Relaxed structures: P-3m1 SrMg2Sb2(10-11) on I41/a HfGeO4(103)

1 cell of SrMg2Sb2(10-11) on 1 of HfGeO4(103), with [1-210] along [010]; the film is strained by +2.8% and +1.4% in the plane and −0.7% along its normal. The learned potential PET-MAD placed the film on the substrate, for up to three pairs of terminations. DFT then relaxed up to 6 Å on each side of the interface, with the rest of the substrate held and the rest of the film rigid, and the same atoms of each slab alone.

The interface (14 Ge, 14 Hf, 14 Mg, 56 O, 14 Sb and 7 Sr atoms), relaxed in r2SCAN+rVV10:
119
Lattice="4.8456 0 0 -2.4228 8.9523 0 0 0 57.6" pbc="T T F"
O 3.076 4.623 6.997
O -0.932 7.883 7.271
Hf 2.575 6.39 7.666
O 0.774 2.014 8.216
Hf 2.303 3.2 8.288
O 1.064 4.973 8.303
Ge -0.086 8.653 8.62
O 3.197 1.254 8.706
O 1.276 7.522 8.872
O -1.347 6.199 9.399
O -0.955 3.588 9.609
Ge 0.012 5.048 9.686
O -1.313 8.8 9.91
Hf -0.01 1.665 10.088
O 1.48 3.274 10.282
O 0.825 5.837 11.019
Hf 2.424 7.223 10.981
O 3.706 0.004 11.126
Ge 2.454 3.664 11.719
O 3.264 5.242 11.76
O 3.704 2.448 11.881
O 1.111 1.367 12.102
Ge 2.438 0.235 12.349
O -0.839 7.62 12.305
O 1.122 3.87 12.857
O 1.584 7.075 13.035
Hf 0 5.661 13.081
O 3.261 0.753 13.835
Hf 0 2.168 13.789
O 3.724 3.958 14.013
Ge 2.423 7.628 14.496
O 0.839 0.236 14.554
O -1.122 6.443 14.707
O 1.122 5.32 14.992
O 1.584 2.575 15.145
Ge 2.423 4.135 15.203
O 1.122 7.805 15.686
Hf 2.423 0.642 15.91
O 4.007 2.057 15.864
Hf 0 6.102 16.617
O 3.261 4.687 16.663
O -1.122 7.892 16.841
Ge 0 2.61 17.325
O 0.839 4.17 17.383
O 1.301 1.425 17.536
O 3.545 0.302 17.82
O 1.584 6.509 17.973
Ge 2.423 8.069 18.032
O 3.545 2.786 18.515
Hf 2.423 4.577 18.739
O -0.839 5.992 18.693
Hf 2.423 1.084 19.446
O -1.584 8.621 19.492
O 1.301 2.874 19.67
Ge 0 6.544 20.154
O 0.839 8.104 20.212
O 1.301 5.359 20.365
O 3.545 4.236 20.649
O 4.007 1.491 20.802
Ge 0 3.051 20.861
O -1.318 6.701 21.314
O 1.58 0.997 21.502
Hf 2.437 8.501 21.535
O 0.862 3.571 22.33
Hf 2.424 5.005 22.295
O 1.325 6.801 22.579
Ge 2.409 1.537 22.963
O 3.745 0.382 23.147
O 3.261 3.072 23.139
O -1.2 8.193 23.36
O -0.797 5.355 23.573
Ge -0.012 6.923 23.768
O 1.134 1.677 24.191
Hf 0.029 3.474 24.501
O 1.548 4.925 24.486
Hf 2.442 8.85 24.907
O 0.809 7.615 25.193
O 3.723 1.623 25.541
O -1.591 6.936 25.536
Ge 2.464 5.388 25.947
O -0.989 4.316 26.106
O 1.25 3.164 26.363
O 1.275 0.313 26.485
Ge 2.298 1.78 26.595
Mg -0.281 7.535 26.872
Sr -0.073 3.774 28.317
Sb 1.892 6.327 28.378
Sb 2.642 1.43 29.126
Mg -2.23 8.896 29.517
Mg 2.326 5.618 31.166
Sb -0.088 4.264 31.875
Sr 2.362 1.861 32.248
Sb 2.372 8.315 32.395
Mg -0.052 6.863 33.161
Mg -0.048 3.789 34.681
Sb 2.373 2.34 35.445
Sr 2.373 8.848 35.717
Sb -0.05 6.4 35.99
Mg 2.371 4.948 36.756
Mg 2.374 1.874 38.275
Sb -0.05 0.425 39.04
Sr -0.05 6.933 39.312
Sb 2.372 4.484 39.584
Mg -0.052 3.032 40.35
Mg 2.374 8.911 41.87
Sb -0.05 7.462 42.634
Sr 2.373 5.018 42.906
Sb -0.05 2.569 43.179
Mg 2.371 1.117 43.945
Mg -0.048 6.995 45.465
Sb 2.373 5.546 46.229
Sr -0.049 3.128 46.514
Sb 2.374 0.645 46.776
Mg 2.375 8.139 47.543
Mg 2.38 4.99 49.025
Sb -0.045 3.628 49.889
Sr 2.38 1.234 50.033
Sb 2.382 7.719 50.388
Mg -0.042 6.306 50.666

The strained slab of P-3m1 SrMg2Sb2(10-11) alone (14 Mg, 14 Sb and 7 Sr atoms), relaxed in r2SCAN+rVV10:
35
Lattice="4.8456 0 0 -2.4228 8.9523 0 0 0 35.84" pbc="T T F"
Mg -0.111 7.591 6.566
Sb 2.313 6.178 6.848
Sr -0.106 3.718 7.197
Sb 2.312 1.319 7.342
Mg 2.314 8.909 8.209
Mg 2.308 5.758 9.692
Sb -0.116 4.297 10.457
Sr 2.31 1.816 10.717
Sb 2.307 8.351 11.003
Mg -0.118 6.899 11.769
Mg -0.114 3.825 13.289
Sb 2.307 2.376 14.053
Sr 2.307 8.884 14.325
Sb -0.116 6.435 14.598
Mg 2.305 4.983 15.364
Mg 2.309 1.909 16.883
Sb -0.115 0.461 17.648
Sr -0.116 6.969 17.92
Sb 2.307 4.52 18.192
Mg -0.118 3.068 18.958
Mg 2.309 8.946 20.478
Sb -0.115 7.497 21.242
Sr 2.307 5.053 21.514
Sb -0.116 2.604 21.787
Mg 2.305 1.152 22.553
Mg -0.114 7.031 24.073
Sb 2.307 5.582 24.837
Sr -0.114 3.164 25.122
Sb 2.308 0.681 25.384
Mg 2.31 8.175 26.151
Mg 2.314 5.026 27.633
Sb -0.111 3.664 28.497
Sr 2.314 1.269 28.641
Sb 2.316 7.754 28.996
Mg -0.108 6.342 29.274

The interface (14 Ge, 14 Hf, 14 Mg, 56 O, 14 Sb and 7 Sr atoms), relaxed in r2SCAN+rVV10:
119
Lattice="4.8456 0 0 -2.4228 8.9523 0 0 0 57.6" pbc="T T F"
O 3.365 2.409 6.819
O 1.852 8.52 6.906
O 3.114 5.044 7.266
Ge 4.374 1.181 7.468
O -0.671 7.906 7.801
Hf 2.506 6.788 7.906
Hf 2.454 3.456 8.3
O 0.879 1.92 8.364
O 1.099 5.077 8.56
O 3.398 1.144 9.128
Ge -0.003 8.589 9.215
O 1.333 7.479 9.532
O -0.878 3.62 9.765
O -1.351 6.307 9.762
Ge -0.001 5.17 9.896
O -1.285 8.915 10.378
Hf 0.036 1.751 10.615
O 1.576 3.162 10.55
O 0.824 5.718 11.37
Hf 2.397 7.162 11.361
O 3.727 0.046 11.562
Ge 2.41 3.688 12.025
O 3.247 5.239 12.119
O 3.724 2.509 12.242
O 1.122 1.386 12.527
Ge 2.423 0.201 12.738
O -0.839 7.593 12.68
O 1.122 3.87 13.222
Hf 0 5.661 13.445
O 1.584 7.075 13.399
O 3.261 0.753 14.199
Hf 0 2.168 14.153
O 3.724 3.958 14.377
O 0.839 0.236 14.918
Ge 2.423 7.628 14.86
O -1.122 6.443 15.071
O 1.122 5.32 15.356
O 1.584 2.575 15.508
Ge 2.423 4.135 15.567
O 1.122 7.805 16.05
O 4.007 2.057 16.228
Hf 2.423 0.642 16.274
O 3.261 4.687 17.027
Hf 0 6.102 16.982
O -1.122 7.892 17.205
Ge 0 2.61 17.689
O 0.839 4.17 17.747
O 1.301 1.425 17.9
O 3.545 0.302 18.185
O 1.584 6.509 18.337
Ge 2.423 8.069 18.396
O 3.545 2.786 18.879
Hf 2.423 4.577 19.103
O -0.839 5.992 19.057
Hf 2.423 1.084 19.81
O -1.584 8.621 19.856
O 1.301 2.874 20.034
Ge 0 6.544 20.517
O 0.839 8.104 20.576
O 1.301 5.359 20.729
O 3.543 4.226 21.036
O 4.021 1.49 21.152
Ge 0.007 3.052 21.23
O -1.316 6.712 21.679
O 1.6 0.985 21.881
Hf 2.446 8.503 21.912
O 0.868 3.547 22.694
Hf 2.42 5.008 22.677
O 1.327 6.812 22.947
Ge 2.423 1.521 23.346
O 3.28 3.068 23.422
O 3.805 0.421 23.557
O -1.233 8.221 23.754
O -0.825 5.42 23.941
Ge -0.019 6.977 24.104
O 1.297 1.683 24.67
Hf -0.043 3.401 24.776
O 1.565 4.791 24.872
Hf 0.002 0.019 25.351
O 0.733 7.713 25.536
O 4.151 1.756 25.988
O -1.71 7.032 26.097
O -0.962 4.31 26.331
Ge 2.462 5.376 26.328
Mg -0.184 7.295 27.267
Sr 3.9 2.73 28.237
Sb 1.258 5.293 28.588
Sb 1.56 0.479 28.828
Mg 1.695 7.99 29.703
Mg 1.81 4.772 31.346
Sb -0.648 3.367 31.911
Sr 1.729 0.933 32.179
Sb 1.735 7.436 32.482
Mg -0.689 5.984 33.248
Mg -0.685 2.91 34.767
Sb 1.736 1.461 35.532
Sr 1.736 7.969 35.804
Sb -0.688 5.521 36.077
Mg 1.734 4.068 36.843
Mg 1.737 0.995 38.362
Sb 1.736 8.498 39.127
Sr -0.687 6.054 39.399
Sb 1.735 3.605 39.671
Mg 4.156 2.153 40.437
Mg 1.737 8.031 41.957
Sb -0.687 6.583 42.721
Sr 1.736 4.139 42.993
Sb 4.158 1.69 43.266
Mg 1.734 0.238 44.032
Mg -0.685 6.116 45.552
Sb 1.736 4.667 46.316
Sr 4.16 2.249 46.601
Sb -0.686 8.719 46.863
Mg 1.738 7.26 47.63
Mg 1.743 4.111 49.112
Sb -0.682 2.749 49.976
Sr 1.743 0.355 50.12
Sb 1.745 6.84 50.475
Mg -0.679 5.427 50.753

The interface (14 Ge, 14 Hf, 14 Mg, 56 O, 14 Sb and 7 Sr atoms), relaxed in r2SCAN+rVV10:
119
Lattice="4.8456 0 0 -2.4228 8.9523 0 0 0 57.6" pbc="T T F"
O 1.13 6.284 6.991
O 1.06 3.428 7.393
O 1.868 8.697 7.541
O 3.417 2.464 7.575
Ge 0.28 4.937 7.6
O 3.453 5.096 8.065
Ge 4.464 1.28 8.201
Hf 2.403 6.938 8.464
O -0.732 8.031 8.49
Hf 2.331 3.246 9.034
O 0.897 1.736 9.328
O 1.122 5.094 9.364
O 3.352 1.214 9.863
Ge -0.041 8.637 9.922
O 1.351 7.56 10.173
O -0.853 3.611 10.497
O -1.356 6.347 10.456
Ge -0.076 5.177 10.703
O -1.257 8.884 11.177
O 1.588 3.151 11.31
Hf 0.033 1.728 11.38
O 0.836 5.751 12.096
Hf 2.419 7.182 12.056
O 3.724 0.024 12.29
Ge 2.423 3.694 12.774
O 3.261 5.254 12.832
O 3.724 2.509 12.985
O 1.122 1.386 13.27
O -0.839 7.593 13.422
Ge 2.423 0.201 13.481
O 1.122 3.87 13.964
O 1.584 7.075 14.142
Hf 0 5.661 14.188
O 3.261 0.753 14.941
Hf 0 2.168 14.895
O 3.724 3.958 15.119
Ge 2.423 7.628 15.603
O 0.839 0.236 15.661
O -1.122 6.443 15.814
O 1.122 5.32 16.098
O 1.584 2.575 16.251
Ge 2.423 4.135 16.31
O 1.122 7.805 16.793
Hf 2.423 0.642 17.017
O 4.007 2.057 16.971
Hf 0 6.102 17.724
O 3.261 4.687 17.77
O -1.122 7.892 17.948
Ge 0 2.61 18.431
O 0.839 4.17 18.49
O 1.301 1.425 18.643
O 3.545 0.302 18.927
O 1.584 6.509 19.08
Ge 2.423 8.069 19.139
O 3.545 2.786 19.622
Hf 2.423 4.577 19.846
O -0.839 5.992 19.8
Hf 2.423 1.084 20.553
O -1.584 8.621 20.599
O 1.301 2.874 20.777
Ge 0.001 6.523 21.27
O 0.836 8.092 21.312
O 1.31 5.361 21.484
O 3.568 4.263 21.752
O 4.008 1.483 21.878
Ge -0.014 3.049 21.952
O -1.271 6.736 22.485
O 1.566 0.963 22.669
Hf 2.421 8.491 22.655
O 0.884 3.53 23.398
Hf 2.425 5.02 23.446
O 1.316 6.823 23.591
Ge 2.415 1.607 24.076
O 3.343 3.095 24.053
O 3.698 0.388 24.259
O -1.26 8.179 24.716
O -0.805 5.477 24.824
Ge 0.074 7.02 24.833
O 1.276 1.774 25.423
O 1.681 4.745 25.429
Hf 0.029 3.563 25.454
Hf 4.748 0.25 26.084
O 1.07 7.471 26.218
O 3.874 1.972 26.457
Mg 2.116 5.853 27.023
Sb -0.116 4.637 28.31
Sr 2.571 2.189 28.492
Sb -2.1 8.577 28.844
Mg 0.269 7.172 29.538
Mg 0.11 4.068 31.103
Sb 2.549 2.65 31.843
Sr 0.168 0.201 32.123
Sb 0.168 6.707 32.373
Mg 2.59 5.255 33.139
Mg 2.593 2.181 34.658
Sb 0.169 0.733 35.423
Sr 0.169 7.241 35.694
Sb 2.591 4.792 35.967
Mg 0.167 3.34 36.733
Mg 0.17 0.266 38.253
Sb 0.169 7.769 39.017
Sr 2.591 5.325 39.289
Sb 0.168 2.877 39.562
Mg 2.59 1.424 40.328
Mg 0.17 7.303 41.848
Sb 2.592 5.854 42.612
Sr 0.168 3.41 42.884
Sb 2.591 0.961 43.157
Mg -2.256 8.461 43.923
Mg 2.593 5.388 45.443
Sb 0.169 3.939 46.207
Sr 2.593 1.52 46.492
Sb 2.592 7.99 46.754
Mg 0.171 6.531 47.521
Mg 0.176 3.382 49.003
Sb 2.597 2.02 49.867
Sr -2.247 8.578 50.011
Sb 0.178 6.111 50.366
Mg 2.599 4.698 50.644

The slab of I41/a HfGeO4(103) alone (14 Ge, 14 Hf and 56 O atoms), relaxed in r2SCAN+rVV10:
84
Lattice="4.8456 0 0 -2.4228 8.9523 0 0 0 33.6" pbc="T T F"
O 1.13 6.284 6.977
O 1.06 3.428 7.38
O 1.868 8.697 7.527
O 3.417 2.464 7.562
Ge 0.28 4.937 7.587
O 3.453 5.096 8.052
Ge 4.464 1.28 8.187
Hf 2.403 6.938 8.45
O -0.732 8.031 8.477
Hf 2.331 3.246 9.02
O 0.897 1.736 9.315
O 1.122 5.094 9.35
O 3.352 1.214 9.85
Ge -0.041 8.637 9.908
O 1.351 7.56 10.159
O -1.356 6.347 10.443
O -0.853 3.611 10.483
Ge -0.076 5.177 10.689
O -1.257 8.884 11.164
O 1.588 3.151 11.296
Hf 0.033 1.728 11.366
Hf 2.419 7.182 12.043
O 0.836 5.751 12.082
O 3.724 0.024 12.277
Ge 2.423 3.694 12.76
O 3.261 5.254 12.819
O 3.724 2.509 12.972
O 1.122 1.386 13.256
O -0.839 7.593 13.409
Ge 2.423 0.201 13.467
O 1.122 3.87 13.951
O 1.584 7.075 14.129
Hf 0 5.661 14.175
O 3.261 0.753 14.928
Hf 0 2.168 14.882
O 3.724 3.958 15.106
O 0.839 0.236 15.648
Ge 2.423 7.628 15.589
O -1.122 6.443 15.8
O 1.122 5.32 16.085
O 1.584 2.575 16.238
Ge 2.423 4.135 16.296
O 1.122 7.805 16.779
Hf 2.423 0.642 17.003
O 4.007 2.057 16.957
Hf 0 6.102 17.711
O 3.261 4.687 17.757
O -1.122 7.892 17.934
Ge 0 2.61 18.418
O 0.839 4.17 18.476
O 1.301 1.425 18.629
O 3.545 0.302 18.914
O 1.584 6.509 19.066
Ge 2.423 8.069 19.125
O 3.545 2.786 19.608
Hf 2.423 4.577 19.832
O -0.839 5.992 19.786
Hf 2.423 1.084 20.539
O -1.584 8.621 20.585
O 1.301 2.874 20.763
Ge -0.014 6.511 21.274
O 0.841 8.077 21.311
O 1.306 5.371 21.512
O 3.569 4.298 21.74
O 4.002 1.504 21.865
Ge -0.027 3.08 21.909
O -1.286 6.741 22.492
O 1.598 0.908 22.603
Hf 2.424 8.474 22.642
O 0.947 3.466 23.346
Hf 2.427 5.081 23.533
O 1.303 6.892 23.697
Ge 2.419 1.688 23.937
O 3.381 3.15 24.015
O 3.774 0.537 24.228
O -1.279 8.166 24.738
O -0.775 5.484 24.901
Ge 0.084 7.039 24.991
O 1.352 1.76 25.309
Hf 0.121 3.536 25.342
O 1.641 4.739 25.407
Hf 4.698 0.34 25.967
O 0.923 7.806 26.344
O 4.192 2.104 26.625
